Relaxed structures: I41/amd Sn(110) on Cmcm ScGe2(021)

10 cells of Sn(110) on 4 of ScGe2(021), with [1-1-1] along [1-12]; the film is strained by +2.0% and −3.3% in the plane and +0.7% along its normal. The learned potential PET-MAD placed the film on the substrate, for up to three pairs of terminations. DFT then relaxed up to 6 Å on each side of the interface, with the rest of the substrate held and the rest of the film rigid, and the same atoms of each slab alone.

The interface (Ge64Sc32Sn60), relaxed in r2SCAN+rVV10:
156
Lattice="-1.9341 8.3773 0 -15.4724 0 0 0 0 38.4" pbc="T T F"
Ge -13.539 5.189 6.864
Ge -9.67 5.189 6.864
Ge -5.802 5.189 6.864
Ge -1.934 5.189 6.864
Ge -13.534 1.398 7.422
Ge -9.666 1.398 7.422
Ge -5.798 1.398 7.422
Ge -1.93 1.398 7.422
Sc -15.472 6.969 7.961
Sc -11.604 6.969 7.961
Sc -7.736 6.969 7.961
Sc -3.867 6.969 7.961
Sc -15.471 3.429 8.206
Sc -11.603 3.429 8.206
Sc -7.735 3.429 8.206
Sc -3.867 3.429 8.206
Ge -15.469 0.536 8.862
Ge -11.601 0.536 8.862
Ge -7.733 0.536 8.862
Ge -3.865 0.536 8.862
Ge -13.538 5.342 9.31
Ge -9.67 5.342 9.31
Ge -5.802 5.342 9.31
Ge -1.934 5.342 9.31
Ge -13.539 2.995 10.227
Ge -9.671 2.995 10.227
Ge -5.803 2.995 10.227
Ge -1.935 2.995 10.227
Ge -15.472 8.031 10.693
Ge -11.604 8.031 10.693
Ge -7.736 8.031 10.693
Ge -3.868 8.031 10.693
Sc -15.473 5.204 11.346
Sc -11.605 5.204 11.346
Sc -7.737 5.204 11.346
Sc -3.868 5.204 11.346
Sc -15.473 1.605 11.678
Sc -11.605 1.605 11.678
Sc -7.737 1.605 11.678
Sc -3.869 1.605 11.678
Ge -13.538 7.151 12.333
Ge -9.67 7.151 12.333
Ge -5.802 7.151 12.333
Ge -1.934 7.151 12.333
Ge -13.538 3.733 12.722
Ge -9.67 3.733 12.722
Ge -5.802 3.733 12.722
Ge -1.934 3.733 12.722
Ge -13.538 1.376 13.648
Ge -9.67 1.376 13.648
Ge -5.802 1.376 13.648
Ge -1.934 1.376 13.648
Ge -15.472 6.336 14.037
Ge -11.604 6.336 14.037
Ge -7.736 6.336 14.037
Ge -3.868 6.336 14.037
Sc -15.481 3.484 14.695
Sc -11.595 3.503 14.735
Sc -7.738 3.496 14.73
Sc -3.875 3.499 14.733
Sc -9.669 8.26 15.034
Sc -1.939 8.274 15.027
Sc -13.544 8.257 15.051
Sc -5.795 8.268 15.066
Ge -13.54 5.434 15.641
Ge -5.808 5.433 15.648
Ge -9.705 5.447 15.659
Ge -1.921 5.449 15.651
Ge -9.667 1.986 16.093
Ge -5.813 2.041 16.128
Ge -1.949 2.03 16.106
Ge -13.553 2.061 16.073
Ge -7.756 8.037 17.017
Ge -11.594 8.027 17.07
Ge -15.49 8.134 17.056
Ge -3.816 8.107 17.089
Ge -15.442 4.661 17.338
Ge -7.779 4.689 17.409
Ge -3.822 4.64 17.506
Ge -11.662 4.66 17.532
Sc -11.648 1.79 18.03
Sc -7.729 1.729 18.095
Sc -15.446 1.769 18.065
Sc -3.927 1.783 18.121
Sc -13.579 6.556 18.336
Sc -5.722 6.578 18.308
Sc -1.896 6.582 18.349
Sc -9.696 6.556 18.397
Ge -9.683 3.663 18.821
Ge -1.876 3.724 18.917
Ge -5.898 3.825 18.854
Ge -13.598 3.708 19.02
Ge -13.325 0.035 19.541
Ge -9.92 0.282 19.518
Ge -7.584 8.194 19.517
Ge -2.111 0.39 19.568
Sn -15.507 5.218 20.641
Sn -3.688 6.329 20.762
Sn -5.743 2.143 20.971
Sn -11.825 2.399 21.017
Sn -6.656 5.755 21.107
Sn -7.878 0.015 21.25
Sn -15.366 0.536 21.193
Sn -12.659 6.518 21.228
Sn -2.955 2.967 21.338
Sn -9.183 4.226 21.342
Sn -15.529 2.978 22.962
Sn -11.724 0.182 23.146
Sn -16.394 6.859 23.223
Sn -9.079 1.933 23.28
Sn -12.767 4.176 23.296
Sn -10.188 6.126 23.26
Sn -2.741 0.804 23.359
Sn -3.596 5.168 23.427
Sn -7.269 7.657 23.385
Sn -6.335 3.6 23.507
Sn -13.464 1.637 25.22
Sn -7.037 0.831 25.316
Sn -14.355 5.845 25.306
Sn -2.553 8.361 25.322
Sn -4.226 2.453 25.362
Sn -10.704 3.33 25.358
Sn -1.512 4.138 25.386
Sn -8.083 5.075 25.362
Sn -5.287 6.663 25.417
Sn -11.752 7.569 25.365
Sn -3.899 0.378 27.46
Sn -10.281 1.215 27.46
Sn -1.191 2.053 27.46
Sn -7.574 2.891 27.46
Sn -13.956 3.728 27.46
Sn -4.866 4.566 27.46
Sn -11.248 5.404 27.46
Sn -2.158 6.242 27.46
Sn -8.541 7.079 27.46
Sn -14.923 7.917 27.46
Sn -14.837 0.785 29.557
Sn -5.747 1.623 29.557
Sn -12.129 2.461 29.557
Sn -3.039 3.298 29.557
Sn -9.422 4.136 29.557
Sn -15.804 4.974 29.557
Sn -6.714 5.812 29.557
Sn -13.096 6.649 29.557
Sn -4.006 7.487 29.557
Sn -10.389 8.325 29.557
Sn -11.627 0.371 31.603
Sn -2.537 1.209 31.603
Sn -8.92 2.047 31.603
Sn -15.302 2.885 31.603
Sn -6.212 3.722 31.603
Sn -12.594 4.56 31.603
Sn -3.504 5.398 31.603
Sn -9.887 6.235 31.603
Sn -16.269 7.073 31.603
Sn -7.179 7.911 31.603

The strained slab of I41/amd Sn(110) alone (Sn60), relaxed in r2SCAN+rVV10:
60
Lattice="-1.9341 8.3773 0 -15.4724 0 0 0 0 24" pbc="T T F"
Sn -15.604 0.815 6.773
Sn -6.514 1.653 6.775
Sn -12.897 2.491 6.774
Sn -3.807 3.328 6.775
Sn -10.189 4.167 6.774
Sn -16.572 5.004 6.774
Sn -7.481 5.841 6.773
Sn -13.863 6.679 6.774
Sn -4.773 7.516 6.772
Sn -11.156 8.355 6.773
Sn -11.561 0.707 8.739
Sn -2.464 1.546 8.738
Sn -8.853 2.382 8.739
Sn -15.23 3.223 8.739
Sn -6.146 4.058 8.74
Sn -12.522 4.899 8.739
Sn -3.438 5.733 8.739
Sn -9.814 6.574 8.739
Sn -16.203 7.409 8.739
Sn -7.106 8.248 8.738
Sn -7.669 0.659 10.947
Sn -14.046 1.499 10.946
Sn -4.961 2.334 10.946
Sn -11.339 3.174 10.946
Sn -2.253 4.01 10.947
Sn -8.631 4.85 10.946
Sn -15.018 5.686 10.947
Sn -5.923 6.525 10.946
Sn -12.311 7.361 10.947
Sn -3.216 8.201 10.946
Sn -4.021 0.378 13.028
Sn -10.403 1.216 13.028
Sn -1.313 2.054 13.028
Sn -7.696 2.892 13.028
Sn -14.078 3.729 13.028
Sn -4.988 4.567 13.028
Sn -11.37 5.405 13.028
Sn -2.28 6.242 13.028
Sn -8.663 7.08 13.028
Sn -15.045 7.918 13.028
Sn -14.959 0.786 15.125
Sn -5.869 1.624 15.125
Sn -12.251 2.462 15.125
Sn -3.161 3.299 15.125
Sn -9.544 4.137 15.125
Sn -15.926 4.975 15.125
Sn -6.836 5.812 15.125
Sn -13.218 6.65 15.125
Sn -4.128 7.488 15.125
Sn -10.511 8.326 15.125
Sn -11.749 0.372 17.171
Sn -2.659 1.21 17.171
Sn -9.042 2.047 17.171
Sn -15.424 2.885 17.171
Sn -6.334 3.723 17.171
Sn -12.716 4.561 17.171
Sn -3.626 5.398 17.171
Sn -10.009 6.236 17.171
Sn -16.391 7.074 17.171
Sn -7.301 7.912 17.171
